Relaxed structures from a DFT study of F on O's site next to F on O's site in Y2O3 (Ia-3)

They can include metastable forms and reference structures, such as a clean host or a free molecule. Learned potentials proposed many of the starting structures, and made any amorphous part.

A periodic cell (F2O94Y64, charge +2), relaxed in HSE06:
160
Lattice="0 -10.5872 -10.5872 10.5872 0 10.5872 -10.5872 -10.5872 0" pbc="T T T"
O -1.61 -11.857 -9.426
O -4.131 -14.269 -9.306
O -6.566 -17.026 -8.971
Y -4.929 -15.91 -7.968
Y -2.627 -13.233 -7.962
Y -0.328 -10.58 -7.961
Y -7.942 -18.532 -7.936
O -6.549 -14.672 -6.913
O 1.266 -9.421 -6.896
O -4.093 -11.761 -6.8
O -6.457 -19.568 -6.562
O -4.132 -17.483 -6.564
O -1.173 -12.171 -6.572
O -1.606 -9.309 -6.453
O -8.983 -17.139 -6.448
O -3.678 -14.622 -6.444
Y -5.265 -13.374 -5.705
Y 0.013 -7.931 -5.633
Y -2.637 -16.249 -5.283
Y -7.951 -15.537 -5.292
Y -2.592 -10.874 -5.339
Y 2.646 -10.244 -5.292
Y -0.002 -13.236 -4.955
Y -5.295 -18.532 -4.947
O -3.69 -19.906 -4.134
O -6.895 -17.132 -4.135
O -1.627 -14.6 -4.119
O 1.58 -11.857 -4.132
O -3.717 -9.38 -4.111
O -1.154 -17.486 -4.027
O -6.403 -14.239 -4.045
F -4.177 -12.234 -4
O 1.155 -8.979 -4.021
O -1.163 -6.902 -4.024
O -4.02 -17.041 -3.687
O -9.299 -14.717 -3.702
O 1.258 -14.72 -3.691
O -1.325 -11.734 -3.7
O 4.02 -9.427 -3.687
Y -0.338 -15.901 -2.653
Y -2.649 -18.535 -2.647
Y -5.629 -15.885 -2.645
Y -2.555 -13.267 -2.559
Y -7.937 -13.228 -2.645
Y 2.639 -13.235 -2.643
Y 0.341 -10.578 -2.647
Y 5.636 -10.59 -2.647
Y -4.978 -10.492 -2.556
Y -2.632 -7.93 -2.646
Y 2.647 -7.936 -2.65
Y -0.34 -5.29 -2.65
O -1.265 -20.02 -1.608
O 1.269 -17.036 -1.602
O -4.003 -14.706 -1.614
O -6.557 -11.734 -1.611
O 4.018 -11.747 -1.583
O -1.276 -9.426 -1.604
O 1.273 -6.448 -1.605
O -1.145 -14.281 -1.263
O -9.423 -12.194 -1.285
O 1.144 -12.185 -1.264
O -4.147 -8.96 -1.256
O 6.458 -8.985 -1.268
O 4.142 -6.89 -1.275
O -1.155 -3.692 -1.272
O -1.603 -17.152 -1.16
O -6.887 -14.603 -1.173
O 6.898 -11.86 -1.157
O -3.69 -11.838 -1.211
O 1.605 -9.318 -1.159
O -1.606 -6.563 -1.165
O 3.686 -14.609 -1.148
Y -0.001 -18.529 -0.344
Y -5.292 -13.232 -0.348
Y 5.298 -13.235 -0.345
Y 0.003 -7.936 -0.347
Y 2.649 -16.239 -0.009
Y -2.651 -15.552 0.015
Y -7.942 -10.929 0.005
Y 2.643 -10.924 -0.007
Y -2.638 -10.233 0.011
Y 7.95 -10.244 -0.018
Y 2.648 -5.634 -0.004
Y -2.641 -4.944 -0.009
Y -0.016 -13.223 0.348
Y 5.295 -7.924 0.326
Y 0.006 -2.65 0.339
Y -5.3 -7.932 0.366
O 1.595 -14.617 1.141
O -1.612 -11.858 1.149
O -6.902 -9.311 1.159
O 3.709 -9.316 1.155
O -3.688 -6.558 1.16
O 6.897 -6.568 1.157
O 1.603 -4.024 1.153
O 1.156 -17.482 1.273
O -4.138 -14.282 1.263
O -6.451 -12.189 1.263
O 4.144 -12.186 1.328
O -1.157 -8.986 1.269
O 9.429 -8.982 1.269
O 1.168 -6.905 1.27
O -1.272 -14.726 1.599
O 1.276 -11.761 1.616
O -4.024 -9.426 1.602
O 6.575 -9.437 1.607
O 4.024 -6.459 1.603
O -1.274 -4.124 1.612
O 1.269 -1.157 1.595
Y 2.592 -13.31 2.543
Y 0.328 -15.898 2.645
Y 5 -10.531 2.589
Y -2.645 -7.947 2.647
Y 2.645 -7.935 2.638
Y 7.951 -7.919 2.635
Y 0.351 -5.292 2.643
Y 2.65 -2.647 2.646
Y -2.658 -13.238 2.653
Y -5.641 -10.589 2.651
Y -0.354 -10.588 2.653
Y 5.63 -5.291 2.651
O -4.025 -11.749 3.69
O 1.269 -9.432 3.695
O -1.268 -6.452 3.687
O 9.314 -6.453 3.691
O 4.018 -4.135 3.689
O 1.176 -14.27 4.001
O -1.159 -12.197 4.018
O 4.131 -9.064 4.034
O 6.444 -6.917 4.019
O 1.149 -3.686 4.022
O -1.604 -9.319 4.131
O 1.611 -6.569 4.129
O 6.892 -4.03 4.134
O 3.684 -1.27 4.135
F 3.641 -11.884 4.169
Y -0.015 -7.927 4.931
Y 5.289 -2.646 4.951
Y -2.651 -10.936 5.295
Y 7.935 -5.639 5.296
Y 2.645 -4.945 5.293
Y 2.579 -10.151 5.356
Y -0.003 -13.231 5.63
Y 5.293 -7.942 5.639
O 1.64 -11.847 6.416
O 3.69 -6.57 6.445
O 8.991 -4.026 6.446
O 1.156 -8.968 6.565
O 4.127 -3.689 6.57
O 6.454 -1.606 6.566
O -1.256 -11.752 6.893
O 4.01 -9.415 6.919
O 6.56 -6.474 6.894
Y 4.949 -5.29 7.939
Y 7.942 -2.647 7.936
Y 0.34 -10.59 7.95
Y 2.642 -7.915 7.96
O 6.561 -4.133 8.986
O 4.133 -6.897 9.323
O 1.603 -9.315 9.426

A periodic cell (F2O94Y64), relaxed in HSE06:
160
Lattice="0 -10.5872 -10.5872 10.5872 0 10.5872 -10.5872 -10.5872 0" pbc="T T T"
O -1.601 -11.857 -9.427
O -4.134 -14.28 -9.319
O -6.574 -17.059 -8.972
Y -7.964 -18.525 -7.905
Y -4.942 -15.884 -7.942
Y -2.646 -13.236 -7.941
Y -0.34 -10.596 -7.945
O -6.564 -14.73 -6.912
O -4.024 -11.745 -6.893
O 1.254 -9.431 -6.876
O -4.133 -17.496 -6.568
O -1.164 -12.19 -6.556
O -6.457 -19.567 -6.531
O -3.69 -14.615 -6.454
O -9.003 -17.145 -6.436
O -1.63 -9.313 -6.43
Y 0.002 -7.946 -5.65
Y -5.307 -13.226 -5.638
Y -2.644 -16.23 -5.295
Y -7.94 -15.538 -5.3
Y -2.66 -10.939 -5.281
Y 2.646 -10.241 -5.283
Y -5.294 -18.528 -4.939
Y 0.004 -13.238 -4.947
O -3.692 -19.905 -4.133
O -6.903 -17.156 -4.135
O -1.599 -14.614 -4.128
O 1.601 -11.857 -4.133
O -1.153 -17.489 -4.022
O -6.452 -14.299 -4.039
O -4.123 -12.224 -4.015
O -3.735 -9.33 -4.047
O 1.146 -8.981 -4.018
O -1.13 -6.876 -4.042
O -4.02 -17.037 -3.692
O -9.325 -14.738 -3.71
O 1.277 -14.727 -3.689
O -1.27 -11.745 -3.686
O 4.018 -9.429 -3.677
Y -7.944 -13.248 -2.669
Y -5.038 -10.67 -2.673
Y -2.54 -7.901 -2.738
Y -2.648 -18.529 -2.645
Y -5.642 -15.888 -2.65
Y -0.331 -15.893 -2.647
Y -2.636 -13.235 -2.643
Y 2.652 -13.231 -2.649
Y 0.351 -10.593 -2.646
Y 5.64 -10.583 -2.644
Y 2.644 -7.939 -2.646
Y -0.333 -5.266 -2.641
O -1.293 -20.017 -1.609
O 1.298 -17.059 -1.599
O -4.015 -14.718 -1.602
O -6.537 -11.918 -1.636
O 4.023 -11.736 -1.608
O -1.278 -9.432 -1.607
O 1.264 -6.453 -1.603
O -1.148 -14.279 -1.268
O -9.406 -12.185 -1.283
O 1.158 -12.192 -1.27
F -6.374 -9.371 -1.298
O 6.449 -8.98 -1.268
O 4.132 -6.914 -1.273
O -1.152 -3.682 -1.269
O -1.602 -17.146 -1.164
O -6.899 -14.654 -1.164
O 3.683 -14.576 -1.159
O 6.898 -11.852 -1.158
O -3.705 -11.797 -1.164
O 1.596 -9.316 -1.155
F -3.952 -8.84 -1.225
O -1.603 -6.566 -1.18
Y -0.014 -18.526 -0.332
Y -5.3 -13.266 -0.348
Y 5.295 -13.226 -0.347
Y 0.006 -7.935 -0.344
Y -7.867 -10.89 -0.064
Y 2.641 -16.199 0
Y -2.64 -15.537 0
Y 2.649 -10.931 0
Y -2.58 -10.283 0.042
Y 7.938 -10.241 0
Y 2.646 -5.646 0
Y -2.652 -4.953 0
Y 0.011 -13.24 0.346
Y 5.291 -7.943 0.346
Y 0.021 -2.628 0.341
Y -5.414 -7.951 0.374
O -3.712 -6.581 1.144
O 1.598 -14.605 1.155
O -1.595 -11.862 1.161
O 3.685 -9.316 1.158
O 6.9 -6.566 1.154
O 1.608 -4.021 1.158
O 1.152 -17.473 1.279
O -4.126 -14.286 1.276
O -6.438 -12.183 1.26
O 4.137 -12.188 1.261
O -6.956 -9.321 1.288
O -1.155 -8.995 1.273
O 9.423 -8.985 1.283
O 1.15 -6.896 1.27
O -4.043 -9.445 1.533
O -1.271 -14.717 1.607
O 1.27 -11.744 1.604
O 6.561 -9.429 1.606
O 4.024 -6.45 1.602
O -1.269 -4.135 1.602
O 1.285 -1.142 1.59
Y 0.341 -15.877 2.648
Y 2.65 -13.239 2.637
Y 4.945 -10.585 2.648
Y -2.656 -7.94 2.638
Y 2.646 -7.938 2.649
Y 7.939 -7.944 2.641
Y 0.346 -5.289 2.648
Y 5.635 -5.292 2.638
Y 2.645 -2.635 2.634
Y -2.652 -13.237 2.652
Y -5.654 -10.587 2.66
Y -0.334 -10.587 2.666
O -4.022 -11.743 3.688
O 1.255 -9.403 3.669
O -1.272 -6.462 3.683
O 9.312 -6.45 3.683
O 4.023 -4.139 3.69
O 1.158 -14.274 4.014
O -1.165 -12.193 4.019
O 4.129 -8.972 4.017
O 6.456 -6.892 4.015
O 1.166 -3.688 4.028
O 3.677 -11.87 4.097
O -1.607 -9.317 4.137
O 1.606 -6.559 4.138
O 6.897 -4.018 4.132
O 3.685 -1.269 4.138
Y 5.287 -2.645 4.946
Y 0.018 -7.942 4.962
Y -2.651 -10.931 5.297
Y 2.614 -10.303 5.256
Y 7.946 -5.616 5.273
Y 2.652 -4.966 5.303
Y -0.01 -13.238 5.628
Y 5.305 -7.93 5.607
O 1.569 -11.874 6.425
O 3.715 -6.618 6.48
O 8.975 -4.021 6.455
O 1.221 -8.988 6.58
O 4.134 -3.696 6.558
O 6.445 -1.607 6.564
O -1.28 -11.743 6.895
O 6.598 -6.455 6.889
Y 0.345 -10.582 7.938
Y 4.965 -5.279 7.939
Y 7.942 -2.637 7.944
Y 2.717 -8.006 8.06
O 6.572 -4.126 8.983
O 4.174 -6.771 9.356
O 1.511 -9.325 9.46

A periodic cell (F2O94Y64, charge -1, net moment 1 μB), relaxed in HSE06:
160
Lattice="0 -10.5872 -10.5872 10.5872 0 10.5872 -10.5872 -10.5872 0" pbc="T T T"
F -9.403 -20.107 -9.382
O -1.548 -11.829 -9.434
O -4.15 -14.274 -9.315
O -6.584 -17.066 -8.981
Y -8.034 -18.64 -8.033
Y -4.969 -15.894 -7.939
Y -2.648 -13.223 -7.939
Y -0.374 -10.47 -7.948
O -6.568 -14.726 -6.902
O -4.024 -11.748 -6.904
O 1.231 -9.46 -6.766
O -6.489 -19.618 -6.58
O -4.146 -17.493 -6.566
O -1.153 -12.17 -6.584
O -8.984 -17.181 -6.475
O -3.688 -14.611 -6.46
O -1.619 -9.306 -6.473
Y -5.297 -13.238 -5.646
Y 0 -7.928 -5.617
Y -2.651 -16.226 -5.287
Y -7.947 -15.55 -5.308
Y -2.645 -10.938 -5.294
Y 2.632 -10.237 -5.244
Y -5.311 -18.537 -4.958
Y 0.022 -13.222 -4.983
O -3.69 -19.902 -4.137
O -6.903 -17.15 -4.138
O -1.597 -14.606 -4.147
O 1.576 -11.833 -4.109
O -3.679 -9.32 -4.139
O -1.16 -17.486 -4.023
O -6.465 -14.269 -4.048
O -4.138 -12.195 -4.028
O 1.148 -8.956 -3.973
O -1.164 -6.892 -4.016
O -4.026 -17.048 -3.695
O -9.326 -14.723 -3.697
O 1.273 -14.708 -3.688
O -1.275 -11.746 -3.693
O 4.019 -9.397 -3.664
Y -5.648 -15.877 -2.66
Y -7.945 -13.227 -2.653
Y 2.658 -13.218 -2.662
Y 5.635 -10.583 -2.656
Y -2.637 -18.521 -2.632
Y -0.34 -15.889 -2.639
Y -2.656 -13.234 -2.638
Y -4.949 -10.6 -2.634
Y 0.337 -10.583 -2.631
Y -2.646 -7.945 -2.648
Y 2.642 -7.917 -2.617
Y -0.341 -5.307 -2.648
O -1.254 -20.028 -1.592
O 1.277 -17.049 -1.606
O -4.038 -14.731 -1.602
O -6.579 -11.736 -1.591
O 4.027 -11.737 -1.603
O -1.27 -9.423 -1.597
O 1.273 -6.433 -1.59
O -6.937 -14.614 -1.255
O -1.155 -14.275 -1.276
O 1.163 -12.191 -1.268
O -4.126 -8.985 -1.276
O 6.453 -8.986 -1.274
O 4.147 -6.882 -1.255
O -1.174 -3.705 -1.278
O -1.582 -17.164 -1.153
O 3.688 -14.601 -1.156
O -9.435 -12.161 -1.205
O 6.898 -11.862 -1.15
O -1.611 -6.563 -1.153
O -3.699 -11.865 -1.148
O 1.605 -9.313 -1.14
Y 0.054 -18.597 -0.3
Y -5.361 -13.301 -0.292
Y 5.287 -13.232 -0.347
Y 0.016 -7.922 -0.338
Y 2.646 -16.218 0.002
Y -2.628 -15.534 -0.006
Y 2.643 -10.94 0.002
Y -7.932 -10.841 -0.024
Y -2.639 -10.251 -0.007
Y 7.919 -10.221 0.005
Y -2.675 -4.96 0
Y 2.721 -5.596 0.06
Y 0.01 -13.234 0.344
Y -5.273 -7.921 0.331
Y -0.068 -2.708 0.298
Y 5.277 -7.952 0.355
O -6.77 -9.311 1.113
O 6.867 -6.538 1.14
O 1.491 -4.043 1.112
O 1.62 -14.589 1.159
O -1.581 -11.847 1.153
O 3.672 -9.345 1.163
O -3.687 -6.555 1.169
O 1.141 -17.403 1.253
O -4.035 -14.218 1.251
O 4.132 -12.202 1.272
O -6.512 -12.112 1.295
O -1.144 -8.968 1.274
O 9.268 -8.908 1.265
O 1.169 -6.897 1.284
O -1.243 -14.718 1.599
O 1.273 -11.745 1.61
O -3.978 -9.425 1.608
O 6.521 -9.429 1.612
O -1.313 -4.142 1.599
O 4.028 -6.553 1.652
F 1.253 -1.367 1.702
Y 2.804 -2.895 2.541
Y 0.347 -15.879 2.648
Y -2.621 -13.231 2.646
Y 2.642 -13.235 2.648
Y -5.592 -10.565 2.628
Y -0.343 -10.583 2.643
Y 4.933 -10.593 2.648
Y -2.64 -7.939 2.647
Y 0.32 -5.311 2.646
Y 5.599 -5.229 2.565
Y 2.638 -7.959 2.655
Y 7.881 -7.9 2.652
O -4.021 -11.753 3.7
O 1.263 -9.446 3.694
O -1.284 -6.449 3.694
O 9.308 -6.446 3.7
O 4.066 -4.15 3.807
O 1.16 -14.279 4.028
O -1.141 -12.177 4.031
O 4.131 -9.001 4.03
O 6.417 -6.866 4.026
O 1.177 -3.739 3.991
O 3.685 -11.866 4.141
O -1.611 -9.314 4.133
O 1.595 -6.576 4.145
O 6.93 -4.021 4.104
Y -0.004 -7.943 4.944
Y 5.361 -2.695 5.027
Y -2.643 -10.927 5.294
Y 2.649 -10.244 5.294
Y 7.924 -5.635 5.283
Y 2.64 -4.951 5.314
Y -0.005 -13.238 5.641
Y 5.298 -7.937 5.629
O 3.708 -6.557 6.436
O 1.594 -11.856 6.455
O 1.156 -8.978 6.527
O 8.974 -4.021 6.454
O 4.158 -3.699 6.602
O 6.484 -1.605 6.584
O -1.269 -11.75 6.9
O 4.033 -9.432 6.888
O 6.568 -6.456 6.906
Y 0.356 -10.576 7.923
Y 2.652 -7.92 7.901
Y 4.954 -5.298 7.949
Y 7.941 -2.642 7.943
O 6.562 -4.135 8.986
O 1.673 -9.323 9.271
O 4.141 -6.891 9.311

A periodic cell (F2O94Y64, charge +2), relaxed in DD-r2SCAN (26.7% exact exchange):
160
Lattice="0 -10.5661 -10.5661 10.5661 0 10.5661 -10.5661 -10.5661 0" pbc="T T T"
O -1.607 -11.833 -9.405
O -4.124 -14.239 -9.285
O -6.554 -16.991 -8.952
Y -7.927 -18.495 -7.919
Y -4.922 -15.875 -7.948
Y -2.623 -13.207 -7.943
Y -0.326 -10.559 -7.943
O -6.536 -14.64 -6.896
O 1.263 -9.403 -6.881
O -4.086 -11.736 -6.783
O -1.171 -12.148 -6.556
O -6.443 -19.529 -6.548
O -4.124 -17.447 -6.55
O -8.964 -17.104 -6.435
O -3.672 -14.59 -6.428
O -1.602 -9.29 -6.439
Y -5.254 -13.341 -5.687
Y 0.013 -7.915 -5.62
Y -2.632 -16.214 -5.272
Y -7.934 -15.508 -5.281
Y -2.587 -10.851 -5.324
Y 2.64 -10.225 -5.28
Y -5.284 -18.496 -4.938
Y -0.002 -13.21 -4.946
O -3.682 -19.867 -4.125
O -6.88 -17.097 -4.126
O -1.625 -14.571 -4.111
O 1.577 -11.833 -4.123
O -3.71 -9.362 -4.102
O -1.151 -17.452 -4.018
O -6.389 -14.207 -4.033
F -4.162 -12.204 -3.991
O 1.153 -8.961 -4.012
O -1.161 -6.889 -4.015
O -4.012 -17.007 -3.678
O -9.281 -14.689 -3.693
O 1.255 -14.69 -3.683
O -1.322 -11.711 -3.69
O 4.012 -9.408 -3.678
Y -2.643 -18.498 -2.642
Y -5.616 -15.854 -2.638
Y -0.336 -15.868 -2.646
Y -7.923 -13.204 -2.637
Y -2.552 -13.239 -2.556
Y 2.634 -13.209 -2.638
Y 0.339 -10.557 -2.641
Y 5.623 -10.569 -2.641
Y -4.969 -10.475 -2.553
Y -2.628 -7.915 -2.639
Y 2.642 -7.921 -2.643
Y -0.339 -5.281 -2.643
O -1.261 -19.981 -1.606
O 1.266 -17.003 -1.599
O -3.996 -14.676 -1.611
O -6.544 -11.713 -1.608
O 4.01 -11.724 -1.579
O -1.274 -9.408 -1.6
O 1.27 -6.436 -1.601
O -1.143 -14.253 -1.26
O -9.405 -12.17 -1.281
O 1.142 -12.162 -1.261
O 6.446 -8.967 -1.265
O -4.139 -8.943 -1.253
O 4.134 -6.877 -1.271
O -1.153 -3.684 -1.268
O -1.6 -17.118 -1.157
O -6.874 -14.575 -1.168
O -3.683 -11.815 -1.209
O 6.885 -11.837 -1.153
O 1.602 -9.3 -1.156
O -1.604 -6.55 -1.161
O 3.678 -14.581 -1.145
Y 0 -18.492 -0.341
Y -5.282 -13.206 -0.344
Y 5.287 -13.209 -0.342
Y 0.002 -7.921 -0.343
Y 2.643 -16.205 -0.008
Y -2.645 -15.523 0.014
Y -7.927 -10.906 0.006
Y 2.638 -10.901 -0.006
Y -2.634 -10.214 0.011
Y 7.935 -10.226 -0.017
Y 2.642 -5.622 -0.002
Y -2.636 -4.936 -0.007
Y -0.015 -13.198 0.347
Y 5.286 -7.909 0.325
Y 0.005 -2.644 0.338
Y -5.29 -7.916 0.364
O 1.592 -14.589 1.14
O -1.61 -11.835 1.147
O -6.889 -9.293 1.157
O 3.702 -9.299 1.154
O 6.884 -6.555 1.156
O -3.68 -6.545 1.16
O 1.6 -4.016 1.152
O 1.153 -17.448 1.27
O -4.129 -14.253 1.261
O -6.438 -12.165 1.261
O 4.136 -12.164 1.326
O -1.156 -8.968 1.267
O 9.411 -8.964 1.266
O 1.165 -6.892 1.268
O -1.269 -14.697 1.597
O 1.274 -11.737 1.614
O -4.017 -9.407 1.6
O 6.564 -9.418 1.605
O 4.016 -6.447 1.601
O -1.272 -4.115 1.611
O 1.266 -1.155 1.593
Y 2.59 -13.281 2.542
Y 0.326 -15.866 2.64
Y -2.652 -13.212 2.647
Y -5.628 -10.568 2.647
Y -0.352 -10.568 2.647
Y 4.991 -10.513 2.586
Y -2.64 -7.931 2.643
Y 2.64 -7.921 2.633
Y 7.936 -7.904 2.63
Y 0.348 -5.282 2.638
Y 5.618 -5.282 2.646
Y 2.644 -2.642 2.641
O -4.017 -11.726 3.682
O 1.268 -9.415 3.687
O -1.266 -6.439 3.68
O 9.296 -6.44 3.684
O 4.01 -4.128 3.682
O 1.175 -14.241 3.995
O -1.156 -12.174 4.01
O 4.123 -9.047 4.027
O 6.431 -6.905 4.012
O 1.146 -3.679 4.015
O -1.601 -9.301 4.124
O 1.608 -6.557 4.122
O 6.879 -4.023 4.127
O 3.676 -1.268 4.128
F 3.638 -11.859 4.155
Y -0.014 -7.912 4.925
Y 5.278 -2.641 4.944
Y -2.646 -10.913 5.285
Y 2.577 -10.137 5.342
Y 7.919 -5.627 5.286
Y 2.64 -4.938 5.283
Y -0.003 -13.207 5.617
Y 5.283 -7.928 5.626
O 1.639 -11.827 6.402
O 3.683 -6.558 6.433
O 8.973 -4.019 6.434
O 1.154 -8.952 6.551
O 4.119 -3.682 6.558
O 6.441 -1.603 6.554
O -1.252 -11.729 6.88
O 4.002 -9.4 6.904
O 6.546 -6.462 6.881
Y 0.339 -10.569 7.934
Y 2.636 -7.901 7.943
Y 4.941 -5.28 7.924
Y 7.926 -2.643 7.921
O 6.548 -4.126 8.969
O 4.125 -6.885 9.305
O 1.601 -9.297 9.407

A periodic cell (F2O94Y64), relaxed in DD-r2SCAN (26.7% exact exchange):
160
Lattice="0 -10.5661 -10.5661 10.5661 0 10.5661 -10.5661 -10.5661 0" pbc="T T T"
O -1.598 -11.833 -9.408
O -4.126 -14.252 -9.3
O -6.561 -17.025 -8.954
Y -7.948 -18.487 -7.888
Y -4.935 -15.853 -7.927
Y -2.641 -13.209 -7.924
Y -0.337 -10.574 -7.928
O -6.55 -14.701 -6.898
O -4.016 -11.721 -6.879
O 1.251 -9.412 -6.861
O -4.125 -17.461 -6.556
O -6.444 -19.528 -6.517
O -1.163 -12.165 -6.542
O -8.985 -17.109 -6.423
O -3.683 -14.585 -6.441
O -1.626 -9.294 -6.417
Y -5.295 -13.199 -5.624
Y 0.001 -7.929 -5.636
Y -2.639 -16.195 -5.284
Y -7.924 -15.507 -5.289
Y -2.656 -10.915 -5.269
Y 2.64 -10.221 -5.271
Y -5.284 -18.49 -4.93
Y 0.003 -13.211 -4.938
O -3.684 -19.865 -4.124
O -6.89 -17.121 -4.126
O -1.597 -14.585 -4.119
O 1.598 -11.832 -4.123
O -1.151 -17.453 -4.014
O -6.44 -14.269 -4.03
O -4.117 -12.195 -4.005
O -3.722 -9.309 -4.039
O 1.142 -8.962 -4.009
O -1.129 -6.862 -4.033
O -4.012 -17.003 -3.684
O -9.307 -14.709 -3.702
O 1.274 -14.696 -3.68
O -1.268 -11.721 -3.677
O 4.01 -9.41 -3.669
Y -7.93 -13.223 -2.662
Y -5.028 -10.638 -2.66
Y -2.539 -7.886 -2.729
Y -2.642 -18.491 -2.639
Y -5.629 -15.855 -2.644
Y -0.327 -15.861 -2.641
Y -2.633 -13.208 -2.637
Y 2.646 -13.203 -2.643
Y 0.347 -10.571 -2.64
Y 5.627 -10.562 -2.638
Y 2.638 -7.923 -2.64
Y -0.331 -5.256 -2.635
O -1.29 -19.977 -1.606
O 1.296 -17.025 -1.597
O -4.007 -14.689 -1.599
O -6.523 -11.892 -1.633
O 4.014 -11.712 -1.605
O -1.278 -9.412 -1.603
O 1.261 -6.44 -1.599
O -1.146 -14.249 -1.265
O -9.387 -12.16 -1.279
O 1.156 -12.167 -1.267
F -6.363 -9.356 -1.279
O 6.436 -8.961 -1.265
O 4.123 -6.899 -1.269
O -1.15 -3.675 -1.265
O -1.599 -17.111 -1.161
O -6.886 -14.624 -1.161
O 3.676 -14.549 -1.156
O -3.697 -11.775 -1.158
O 6.884 -11.828 -1.155
O 1.592 -9.297 -1.152
F -3.952 -8.839 -1.23
O -1.602 -6.553 -1.176
Y -0.013 -18.489 -0.33
Y -5.29 -13.239 -0.345
Y 5.284 -13.199 -0.344
Y 0.005 -7.919 -0.34
Y -7.85 -10.865 -0.063
Y 2.637 -16.166 0
Y -2.634 -15.508 0.001
Y 2.643 -10.907 0.001
Y -2.576 -10.264 0.04
Y 7.923 -10.222 0.001
Y 2.64 -5.633 0.001
Y -2.647 -4.944 0.001
Y 0.011 -13.214 0.344
Y 5.28 -7.927 0.344
Y 0.02 -2.622 0.339
Y -5.402 -7.941 0.368
O -3.705 -6.571 1.138
O 1.596 -14.576 1.153
O -1.591 -11.839 1.16
O 3.677 -9.297 1.155
O 6.887 -6.552 1.152
O 1.604 -4.013 1.157
O 1.151 -17.439 1.277
O -4.117 -14.256 1.274
O -6.424 -12.159 1.259
O 4.129 -12.163 1.259
O -6.942 -9.303 1.288
O -1.152 -8.977 1.271
O 9.405 -8.966 1.28
O 1.147 -6.882 1.268
O -4.036 -9.426 1.527
O -1.268 -14.688 1.604
O 1.267 -11.721 1.602
O 6.548 -9.409 1.604
O 4.016 -6.437 1.6
O -1.267 -4.126 1.599
O 1.283 -1.139 1.587
Y 0.339 -15.845 2.643
Y -2.646 -13.21 2.646
Y 2.646 -13.213 2.632
Y 4.937 -10.564 2.643
Y -2.651 -7.925 2.633
Y 2.64 -7.921 2.644
Y 7.923 -7.928 2.637
Y 0.343 -5.278 2.643
Y 5.623 -5.281 2.634
Y 2.639 -2.629 2.629
Y -5.641 -10.565 2.656
Y -0.332 -10.566 2.661
O -4.014 -11.718 3.681
O 1.253 -9.384 3.663
O -1.269 -6.449 3.675
O 9.294 -6.437 3.676
O 4.015 -4.13 3.683
O 1.156 -14.245 4.007
O -1.162 -12.169 4.012
O 4.121 -8.953 4.008
O 6.444 -6.877 4.008
O 1.163 -3.68 4.02
O 3.671 -11.846 4.09
O -1.604 -9.298 4.128
O 1.602 -6.545 4.129
O 6.883 -4.01 4.125
O 3.677 -1.266 4.13
Y 5.276 -2.639 4.938
Y 0.018 -7.926 4.954
Y 2.611 -10.279 5.247
Y -2.645 -10.907 5.287
Y 7.93 -5.604 5.264
Y 2.647 -4.957 5.293
Y -0.01 -13.212 5.616
Y 5.294 -7.915 5.595
O 1.568 -11.85 6.413
O 8.956 -4.013 6.443
O 3.706 -6.601 6.467
O 4.125 -3.687 6.545
O 1.218 -8.968 6.567
O 6.432 -1.603 6.552
O -1.276 -11.72 6.882
O 6.582 -6.443 6.877
Y 0.343 -10.561 7.922
Y 4.956 -5.267 7.923
Y 7.927 -2.631 7.929
Y 2.715 -7.993 8.044
O 6.559 -4.117 8.965
O 4.168 -6.762 9.335
O 1.511 -9.306 9.441
